Relaxed structures: Pm-3m Sr3SnO(100) on Pnma LaAsTe(001)

5 cells of Sr3SnO(100) on 4 of LaAsTe(001), with [02-1] along [1-20]; the film is strained by +3.1% and −2.6% in the plane and +0.1% along its normal. The learned potential PET-MAD placed the film on the substrate, for up to three pairs of terminations. DFT then relaxed up to 6 Å on each side of the interface, with the rest of the substrate held and the rest of the film rigid, and the same atoms of each slab alone.

The interface (40 As, 40 La, 15 O, 15 Sn, 45 Sr and 40 Te atoms), relaxed in r2SCAN+rVV10:
195
Lattice="8.3667 7.8981 0 -8.3667 7.8981 0 0 0 53.76" pbc="T T F"
Te -3.135 3.256 6.997
Te 1.048 3.256 6.997
Te -3.135 11.154 6.997
Te 1.048 11.154 6.997
La -5.221 5.448 7.584
La -1.038 5.448 7.584
La 3.146 5.448 7.584
La -1.038 13.346 7.584
As -5.231 8.497 8.219
As -1.048 8.497 8.219
As 3.135 8.497 8.219
As 7.319 8.497 8.219
As -7.319 7.234 9.131
As -3.136 7.234 9.131
As 1.047 7.234 9.131
As 5.231 7.234 9.131
La 1.046 2.127 10.281
La -3.137 10.025 10.281
La 1.046 10.025 10.281
La 5.23 10.025 10.281
Te -1.045 4.531 10.527
Te 3.138 4.531 10.527
Te -1.045 12.429 10.527
Te 3.138 12.429 10.527
La -3.138 6.134 12.344
La 1.046 6.134 12.344
La 5.229 6.134 12.344
La 1.046 14.032 12.344
Te -5.229 8.627 12.398
Te -1.046 8.627 12.398
Te 3.138 8.627 12.398
Te 7.321 8.627 12.398
As -3.138 3.251 13.559
As 1.046 3.251 13.559
As -3.138 11.149 13.559
As 1.046 11.149 13.559
As -1.046 4.647 14.358
As 3.138 4.647 14.358
As -1.046 12.545 14.358
As 3.138 12.545 14.358
Te -7.321 7.169 15.52
Te -3.138 7.169 15.52
Te 1.046 7.169 15.52
Te 5.229 7.169 15.52
La -1.046 1.764 15.573
La -5.229 9.662 15.573
La -1.046 9.662 15.573
La 3.138 9.662 15.573
La -5.229 5.713 17.524
La -1.046 5.713 17.524
La 3.137 5.713 17.524
La -1.046 13.611 17.524
Te -3.138 3.22 17.577
Te 1.046 3.22 17.577
Te -3.138 11.118 17.577
Te 1.046 11.118 17.577
As -5.229 8.596 18.739
As -1.046 8.596 18.739
As 3.138 8.596 18.739
As 7.321 8.596 18.739
As -7.321 7.2 19.538
As -3.137 7.2 19.538
As 1.046 7.2 19.538
As 5.229 7.2 19.538
Te -1.046 4.678 20.7
Te 3.138 4.678 20.7
Te -1.046 12.576 20.7
Te 3.137 12.576 20.7
La 1.046 2.185 20.754
La -3.137 10.083 20.754
La 1.046 10.083 20.754
La 5.229 10.083 20.754
La -3.138 6.134 22.704
La 1.046 6.134 22.704
La 5.229 6.134 22.704
La 1.046 14.032 22.704
Te -5.229 8.627 22.758
Te -1.046 8.627 22.758
Te 3.138 8.627 22.758
Te 7.321 8.627 22.758
As -3.138 3.251 23.919
As 1.046 3.251 23.919
As -3.138 11.149 23.919
As 1.046 11.149 23.919
As -1.046 4.647 24.718
As 3.138 4.647 24.718
As -1.046 12.545 24.718
As 3.138 12.545 24.718
La -1.046 1.764 25.934
Te -7.321 7.169 25.88
Te -3.138 7.169 25.88
Te 1.046 7.169 25.88
Te 5.229 7.169 25.88
La -5.229 9.662 25.934
La -1.046 9.662 25.934
La 3.138 9.662 25.934
Te -3.143 11.384 27.557
Te 1.039 11.313 27.674
Te -3.136 3.307 27.883
Te 1.055 3.252 27.903
La -5.204 5.719 27.902
La -1.02 5.682 27.92
La -1.066 13.71 27.927
La 3.094 5.755 27.973
As -0.99 8.423 29.08
As -5.123 8.273 29.235
As 7.285 8.556 29.245
As 3.201 8.418 29.353
As -7.511 7.158 29.927
As -2.977 7.224 30.083
As 1.009 7.282 30.105
As 5.3 7.325 30.225
La -3.153 10.209 30.306
La 1.072 10.235 30.523
La 1.221 1.902 30.965
La 5.129 10.301 30.97
Te 3.174 4.492 31.098
Te -1.139 12.372 31.125
Te 3.107 12.773 31.373
Te -0.76 4.282 31.519
Sr 3.671 7.94 33.187
Sr 0.599 14.162 33.15
O -7.028 9.05 33.349
Sr -4.319 7.994 33.37
Sr 0.439 6.585 33.51
O 4.881 10.231 33.48
Sr -3.039 12.897 33.722
Sr -2.809 4.972 33.796
Sr -1.114 1.693 33.907
O -1.973 7.348 33.917
Sr -1.06 9.786 33.878
Sr 2.129 3.52 33.989
O 2.941 5.849 34.052
Sr 2.294 11.185 34.09
O 0.048 11.942 34.073
Sn 6.424 7.282 36.227
Sr -6.898 8.727 36.218
Sn -3.667 10.458 36.172
Sn -0.335 4.098 36.294
Sn -5.224 5.737 36.257
Sr -1.956 7.308 36.316
Sr 4.779 10.317 36.303
Sr -0.283 12.2 36.344
Sr 3.03 5.911 36.364
Sn 1.364 8.882 36.363
Sr -1.108 1.765 38.872
Sr 2.239 3.345 38.872
Sr -2.781 4.925 38.872
O 3.076 5.714 38.872
Sr 0.566 6.504 38.872
O -1.944 7.294 38.872
Sr -4.455 8.084 38.872
Sr 3.912 8.084 38.872
O -6.965 8.874 38.872
Sr -1.108 9.664 38.872
O 4.749 10.453 38.872
Sr 2.239 11.243 38.872
O -0.271 12.033 38.872
Sr -2.781 12.823 38.872
Sr 0.566 14.402 38.872
Sn -0.271 4.135 41.439
Sn -5.291 5.714 41.439
Sr 3.076 5.714 41.439
Sr -1.944 7.294 41.439
Sn 6.422 7.294 41.439
Sr -6.965 8.874 41.439
Sn 1.402 8.874 41.439
Sn -3.618 10.453 41.439
Sr 4.749 10.453 41.439
Sr -0.271 12.033 41.439
Sr -1.109 1.769 44.02
Sr 0.564 6.508 44.02
Sr -4.456 8.087 44.02
Sr 2.237 11.246 44.02
Sr -2.783 12.826 44.02
Sr 2.235 3.344 44.051
Sr -2.785 4.923 44.051
O 3.073 5.715 44.068
O -1.947 7.295 44.068
Sr 3.908 8.083 44.051
O -6.967 8.875 44.068
Sr -1.112 9.662 44.051
O 4.746 10.454 44.068
O -0.274 12.034 44.068
Sr 0.562 14.401 44.051
Sn -0.273 4.137 46.413
Sn -5.293 5.716 46.413
Sn 6.421 7.296 46.413
Sn 1.401 8.876 46.413
Sn -3.619 10.455 46.413
Sr 3.071 5.713 46.772
Sr -1.949 7.292 46.772
Sr -6.969 8.872 46.772
Sr 4.745 10.451 46.772
Sr -0.275 12.031 46.772

The strained slab of Pm-3m Sr3SnO(100) alone (15 O, 15 Sn and 45 Sr atoms), relaxed in r2SCAN+rVV10:
75
Lattice="8.3667 7.8981 0 -8.3667 7.8981 0 0 0 26.88" pbc="T T F"
Sr 2.242 3.29 6.851
Sr -2.778 4.87 6.851
Sr 3.916 8.029 6.851
Sr -1.105 9.609 6.851
Sr 0.569 14.348 6.851
Sr -1.107 1.71 7.024
Sr 0.567 6.449 7.024
Sr -4.453 8.029 7.024
Sr 2.24 11.188 7.024
Sr -2.78 12.768 7.024
O 3.08 5.658 7.117
O -1.94 7.238 7.117
O -6.96 8.818 7.117
O 4.753 10.397 7.117
O -0.267 11.977 7.117
Sn -0.268 4.08 9.496
Sn -5.288 5.66 9.496
Sr 3.079 5.66 9.546
Sr -1.942 7.24 9.546
Sn 6.425 7.24 9.496
Sr -6.962 8.82 9.546
Sn 1.405 8.819 9.496
Sn -3.615 10.399 9.496
Sr 4.752 10.399 9.546
Sr -0.268 11.979 9.546
Sr -1.104 1.713 12.12
Sr 2.242 3.292 12.12
Sr -2.778 4.872 12.12
O 3.079 5.662 12.12
Sr 0.569 6.451 12.12
O -1.941 7.241 12.12
Sr -4.451 8.031 12.12
Sr 3.916 8.031 12.12
O -6.961 8.821 12.12
Sr -1.104 9.611 12.12
O 4.752 10.401 12.12
Sr 2.242 11.19 12.12
O -0.268 11.98 12.12
Sr -2.778 12.77 12.12
Sr 0.569 14.35 12.12
Sn -0.268 4.082 14.687
Sn -5.288 5.662 14.687
Sr 3.079 5.662 14.687
Sr -1.941 7.241 14.687
Sn 6.426 7.241 14.687
Sr -6.961 8.821 14.687
Sn 1.406 8.821 14.687
Sn -3.614 10.401 14.687
Sr 4.752 10.401 14.687
Sr -0.268 11.98 14.687
Sr -1.106 1.716 17.267
Sr 2.238 3.291 17.299
Sr -2.782 4.871 17.299
O 3.076 5.663 17.316
Sr 0.568 6.455 17.267
O -1.944 7.242 17.316
Sr -4.452 8.034 17.267
Sr 3.912 8.03 17.299
O -6.964 8.822 17.316
Sr -1.108 9.61 17.299
O 4.75 10.402 17.316
Sr 2.241 11.194 17.267
O -0.271 11.981 17.316
Sr -2.779 12.773 17.267
Sr 0.565 14.348 17.299
Sn -0.269 4.084 19.661
Sn -5.289 5.664 19.661
Sn 6.424 7.243 19.661
Sn 1.404 8.823 19.661
Sn -3.616 10.402 19.661
Sr 3.075 5.66 20.02
Sr -1.945 7.239 20.02
Sr -6.965 8.819 20.02
Sr 4.748 10.399 20.02
Sr -0.272 11.978 20.02

The interface (40 As, 40 La, 15 O, 15 Sn, 45 Sr and 40 Te atoms), relaxed in r2SCAN+rVV10:
195
Lattice="8.3667 7.8981 0 -8.3667 7.8981 0 0 0 53.76" pbc="T T F"
Te -3.135 3.256 6.97
Te 1.048 3.256 6.97
Te -3.135 11.154 6.97
Te 1.048 11.154 6.97
La -5.221 5.448 7.557
La -1.038 5.448 7.557
La 3.146 5.448 7.557
La -1.038 13.346 7.557
As -5.231 8.497 8.191
As -1.048 8.497 8.191
As 3.135 8.497 8.191
As 7.319 8.497 8.191
As -7.319 7.234 9.104
As -3.136 7.234 9.104
As 1.047 7.234 9.104
As 5.231 7.234 9.104
La 1.046 2.127 10.254
La -3.137 10.025 10.254
La 1.046 10.025 10.254
La 5.23 10.025 10.254
Te -1.045 4.531 10.5
Te 3.138 4.531 10.5
Te -1.045 12.429 10.5
Te 3.138 12.429 10.5
La -3.138 6.134 12.317
La 1.046 6.134 12.317
La 5.229 6.134 12.317
La 1.046 14.032 12.317
Te -5.229 8.627 12.37
Te -1.046 8.627 12.37
Te 3.138 8.627 12.37
Te 7.321 8.627 12.37
As -3.138 3.251 13.532
As 1.046 3.251 13.532
As -3.138 11.149 13.532
As 1.046 11.149 13.532
As -1.046 4.647 14.331
As 3.138 4.647 14.331
As -1.046 12.545 14.331
As 3.138 12.545 14.331
La -1.046 1.764 15.547
Te -7.321 7.169 15.493
Te -3.138 7.169 15.493
Te 1.046 7.169 15.493
Te 5.229 7.169 15.493
La -5.229 9.662 15.547
La -1.046 9.662 15.547
La 3.138 9.662 15.547
La -5.229 5.713 17.497
La -1.046 5.713 17.497
La 3.137 5.713 17.497
La -1.046 13.611 17.497
Te -3.138 3.22 17.551
Te 1.046 3.22 17.551
Te -3.138 11.118 17.551
Te 1.046 11.118 17.551
As -5.229 8.596 18.712
As -1.046 8.596 18.712
As 3.138 8.596 18.712
As 7.321 8.596 18.712
As -7.321 7.2 19.512
As -3.137 7.2 19.512
As 1.046 7.2 19.512
As 5.229 7.2 19.512
La 1.046 2.185 20.727
Te -1.046 4.678 20.673
Te 3.138 4.678 20.673
La -3.137 10.083 20.727
La 1.046 10.083 20.727
La 5.229 10.083 20.727
Te -1.046 12.576 20.673
Te 3.137 12.576 20.673
La -3.138 6.134 22.677
La 1.046 6.134 22.677
La 5.229 6.134 22.677
Te -5.229 8.627 22.731
Te -1.046 8.627 22.731
Te 3.138 8.627 22.731
Te 7.321 8.627 22.731
La 1.046 14.032 22.677
As -3.138 3.251 23.892
As 1.046 3.251 23.892
As -3.138 11.149 23.892
As 1.046 11.149 23.892
As -1.046 4.647 24.692
As 3.138 4.647 24.692
As -1.046 12.545 24.692
As 3.138 12.545 24.692
La -1.046 1.764 25.907
Te -7.321 7.169 25.853
Te -3.138 7.169 25.853
Te 1.046 7.169 25.853
Te 5.229 7.169 25.853
La -5.229 9.662 25.907
La -1.046 9.662 25.907
La 3.138 9.662 25.907
Te -3.131 3.264 27.803
La -5.219 5.71 27.842
Te -3.149 11.235 27.834
La -1.035 13.608 27.83
Te 1.062 3.243 27.894
La -1.038 5.716 27.884
La 3.106 5.74 27.862
Te 1.039 11.164 27.883
As 3.111 8.582 29.036
As 7.274 8.429 29.075
As -5.207 8.475 29.148
As -0.963 8.551 29.137
As -7.307 7.121 29.896
As 5.154 7.204 29.858
As 1.125 7.295 29.931
As -3.073 7.214 29.956
La -3.088 10.142 30.786
La 5.186 10.053 30.84
Te 3.299 12.577 30.91
La 0.891 1.995 30.963
Te -1.053 4.512 30.952
La 1.186 10.237 31.021
Te -1.02 12.64 31.391
Te 2.95 4.401 31.582
Sr -0.708 7.33 32.557
Sr 5.024 6.619 33.044
Sr 1.59 13.621 33.291
Sn -1.594 10.9 33.663
Sn 3.378 9.881 33.762
Sr -1.774 3.698 33.931
Sn -0.126 0.64 33.953
Sr -5.136 9.853 33.977
Sn 1.691 5.132 34.136
Sn -3.524 6.787 34.267
Sr 0.844 10.643 36.064
Sr 2.456 7.597 36.265
Sr 5.767 9.059 36.263
Sr -0.882 13.847 36.338
O -1.737 3.629 36.447
Sr -4.337 4.352 36.409
Sr 4.169 4.431 36.416
Sr -0.886 6.054 36.383
Sr -2.462 9.143 36.421
O -5.059 9.93 36.445
Sr 0.729 2.799 36.487
O 5.021 6.719 36.504
Sr -5.971 7.525 36.464
O 1.552 13.072 36.456
O -0.026 8.353 36.578
Sn -0.059 0.442 38.952
Sr -1.732 3.602 38.952
Sn 1.615 5.181 38.952
Sn -3.405 6.761 38.952
Sr 4.962 6.761 38.952
Sr -0.058 8.341 38.952
Sr -5.079 9.92 38.952
Sn 3.288 9.92 38.952
Sn -1.732 11.5 38.952
Sr 1.615 13.079 38.952
Sr 0.778 2.812 41.519
O -1.732 3.602 41.519
Sr -4.242 4.392 41.519
Sr 4.125 4.392 41.519
Sr -0.895 5.971 41.519
O 4.962 6.761 41.519
Sr -5.915 7.551 41.519
Sr 2.451 7.551 41.519
O -0.058 8.341 41.519
Sr -2.569 9.13 41.519
Sr 5.798 9.13 41.519
O -5.079 9.92 41.519
Sr 0.778 10.71 41.519
O 1.615 13.079 41.519
Sr -0.895 13.869 41.519
Sr -1.731 3.6 44.098
Sr 4.963 6.759 44.098
Sr -0.058 8.339 44.098
Sr -5.077 9.919 44.098
Sr 1.616 13.078 44.098
Sn -0.055 0.443 44.191
Sn 1.618 5.181 44.191
Sn -3.402 6.761 44.191
Sn 3.292 9.92 44.191
Sn -1.728 11.5 44.191
O -1.733 3.592 46.527
O 4.961 6.752 46.527
O -0.06 8.331 46.527
O -5.08 9.911 46.527
O 1.614 13.07 46.527
Sr 0.772 2.804 46.627
Sr -4.248 4.383 46.627
Sr 2.445 7.543 46.627
Sr -2.575 9.122 46.627
Sr -0.902 13.861 46.627
Sr 4.126 4.387 46.778
Sr -0.894 5.966 46.778
Sr -5.914 7.546 46.778
Sr 5.799 9.126 46.778
Sr 0.779 10.705 46.778

The strained slab of Pm-3m Sr3SnO(100) alone (15 O, 15 Sn and 45 Sr atoms), relaxed in r2SCAN+rVV10:
75
Lattice="8.3667 7.8981 0 -8.3667 7.8981 0 0 0 26.88" pbc="T T F"
Sr -1.729 3.606 6.895
Sr 4.968 6.767 6.891
Sr -0.052 8.348 6.89
Sr -5.072 9.927 6.896
Sr 1.62 13.085 6.891
Sn -0.052 0.449 7.303
Sn 1.622 5.189 7.303
Sn -3.398 6.768 7.303
Sn 3.295 9.927 7.302
Sn -1.724 11.507 7.302
Sr 0.785 2.819 9.626
O -1.726 3.609 9.624
Sr -4.236 4.399 9.626
Sr 4.132 4.398 9.588
Sr -0.889 5.978 9.586
O 4.968 6.768 9.626
Sr -5.909 7.557 9.587
Sr 2.458 7.558 9.626
O -0.052 8.348 9.627
Sr -2.561 9.137 9.627
Sr 5.804 9.137 9.589
O -5.072 9.927 9.624
Sr 0.785 10.716 9.587
O 1.621 13.086 9.626
Sr -0.888 13.876 9.627
Sn -0.051 0.449 12.197
Sr -1.724 3.608 12.197
Sn 1.622 5.188 12.197
Sn -3.398 6.768 12.197
Sr 4.969 6.768 12.197
Sr -0.051 8.347 12.197
Sr -5.071 9.927 12.197
Sn 3.296 9.927 12.197
Sn -1.724 11.507 12.197
Sr 1.622 13.086 12.197
Sr 0.786 2.819 14.764
O -1.724 3.608 14.764
Sr -4.234 4.398 14.764
Sr 4.132 4.398 14.764
Sr -0.888 5.978 14.764
O 4.969 6.768 14.764
Sr -5.908 7.557 14.764
Sr 2.459 7.557 14.764
O -0.051 8.347 14.764
Sr -2.561 9.137 14.764
Sr 5.806 9.137 14.764
O -5.071 9.927 14.764
Sr 0.786 10.717 14.764
O 1.622 13.086 14.764
Sr -0.888 13.876 14.764
Sr -1.723 3.607 17.343
Sr 4.97 6.766 17.343
Sr -0.05 8.346 17.343
Sr -5.07 9.925 17.343
Sr 1.623 13.085 17.343
Sn -0.048 0.449 17.437
Sn 1.626 5.188 17.437
Sn -3.394 6.768 17.437
Sn 3.299 9.927 17.437
Sn -1.721 11.507 17.437
O -1.726 3.599 19.772
O 4.968 6.758 19.772
O -0.052 8.338 19.772
O -5.072 9.918 19.772
O 1.621 13.077 19.772
Sr 0.779 2.81 19.872
Sr -4.241 4.39 19.872
Sr 2.453 7.549 19.872
Sr -2.567 9.129 19.872
Sr -0.894 13.868 19.872
Sr 4.133 4.393 20.023
Sr -0.887 5.973 20.023
Sr -5.907 7.553 20.023
Sr 5.807 9.132 20.023
Sr 0.787 10.712 20.023
